Relaxed structures: Sn5Se6

Biaxial strain was applied to Sn5Se6 in the (0001) plane. Positive strain is tensile. The atoms and the rest of the lattice relaxed, so that the only stress is the imposed one.

Sn5Se6 (R-3m), relaxed in r2SCAN+rVV10 (VASP):
{"group": "R-3m", "cell": {"a": 4.108, "c": 60.158}, "sites": [["Se", "6c", 0, 0, 0.0853], ["Se", "6c", 0, 0, 0.1895], ["Se", "6c", 0, 0, 0.3616], ["Sn", "3a", 0, 0, 0], ["Sn", "6c", 0, 0, 0.2741], ["Sn", "6c", 0, 0, 0.4534]]}

Sn5Se6 (R-3m), relaxed in rev-vdW-DF2 (VASP):
{"group": "R-3m", "cell": {"a": 4.149, "c": 59.603}, "sites": [["Se", "6c", 0, 0, 0.087], ["Se", "6c", 0, 0, 0.1878], ["Se", "6c", 0, 0, 0.3623], ["Sn", "3a", 0, 0, 0], ["Sn", "6c", 0, 0, 0.2733], ["Sn", "6c", 0, 0, 0.4546]]}

Sn5Se6 (R-3m), -1% biaxial strain in the (0001) plane, relaxed in r2SCAN+rVV10 (VASP):
{"group": "R-3m", "cell": {"a": 4.067, "c": 60.888}, "sites": [["Se", "6c", 0, 0, 0.0854], ["Se", "6c", 0, 0, 0.1896], ["Se", "6c", 0, 0, 0.3617], ["Sn", "3a", 0, 0, 0], ["Sn", "6c", 0, 0, 0.2741], ["Sn", "6c", 0, 0, 0.4533]]}

Sn5Se6 (R-3m), -1% biaxial strain in the (0001) plane, relaxed in rev-vdW-DF2 (VASP):
{"group": "R-3m", "cell": {"a": 4.107, "c": 60.39}, "sites": [["Se", "6c", 0, 0, 0.087], ["Se", "6c", 0, 0, 0.1879], ["Se", "6c", 0, 0, 0.3623], ["Sn", "3a", 0, 0, 0], ["Sn", "6c", 0, 0, 0.2734], ["Sn", "6c", 0, 0, 0.4544]]}

Sn5Se6 (R-3m), +1% biaxial strain in the (0001) plane, relaxed in r2SCAN+rVV10 (VASP):
{"group": "R-3m", "cell": {"a": 4.149, "c": 59.428}, "sites": [["Se", "6c", 0, 0, 0.0852], ["Se", "6c", 0, 0, 0.1894], ["Se", "6c", 0, 0, 0.3615], ["Sn", "3a", 0, 0, 0], ["Sn", "6c", 0, 0, 0.274], ["Sn", "6c", 0, 0, 0.4536]]}

Sn5Se6 (R-3m), +1% biaxial strain in the (0001) plane, relaxed in rev-vdW-DF2 (VASP):
{"group": "R-3m", "cell": {"a": 4.19, "c": 58.693}, "sites": [["Se", "6c", 0, 0, 0.0873], ["Se", "6c", 0, 0, 0.1874], ["Se", "6c", 0, 0, 0.3623], ["Sn", "3a", 0, 0, 0], ["Sn", "6c", 0, 0, 0.273], ["Sn", "6c", 0, 0, 0.455]]}

Sn5Se6 (R-3m), +2% biaxial strain in the (0001) plane, relaxed in r2SCAN+rVV10 (VASP):
{"group": "R-3m", "cell": {"a": 4.19, "c": 58.653}, "sites": [["Se", "6c", 0, 0, 0.0853], ["Se", "6c", 0, 0, 0.1893], ["Se", "6c", 0, 0, 0.3615], ["Sn", "3a", 0, 0, 0], ["Sn", "6c", 0, 0, 0.2739], ["Sn", "6c", 0, 0, 0.4538]]}

Sn5Se6 (R-3m), +2% biaxial strain in the (0001) plane, relaxed in rev-vdW-DF2 (VASP):
{"group": "R-3m", "cell": {"a": 4.232, "c": 57.721}, "sites": [["Se", "6c", 0, 0, 0.0876], ["Se", "6c", 0, 0, 0.1871], ["Se", "6c", 0, 0, 0.3625], ["Sn", "3a", 0, 0, 0], ["Sn", "6c", 0, 0, 0.2728], ["Sn", "6c", 0, 0, 0.4554]]}

Sn5Se6 (R-3m), +2% biaxial strain in the (0001) plane, other dimensions held, relaxed in r2SCAN+rVV10 (VASP):
{"group": "R-3m", "cell": {"a": 4.19, "c": 60.161}, "sites": [["Se", "6c", 0, 0, 0.0838], ["Se", "6c", 0, 0, 0.1907], ["Se", "6c", 0, 0, 0.3609], ["Sn", "3a", 0, 0, 0], ["Sn", "6c", 0, 0, 0.2747], ["Sn", "6c", 0, 0, 0.4528]]}

Sn5Se6 (R-3m), +2% biaxial strain in the (0001) plane, other dimensions held, relaxed in rev-vdW-DF2 (VASP):
{"group": "R-3m", "cell": {"a": 4.232, "c": 59.616}, "sites": [["Se", "6c", 0, 0, 0.0857], ["Se", "6c", 0, 0, 0.1888], ["Se", "6c", 0, 0, 0.3617], ["Sn", "3a", 0, 0, 0], ["Sn", "6c", 0, 0, 0.2737], ["Sn", "6c", 0, 0, 0.4542]]}
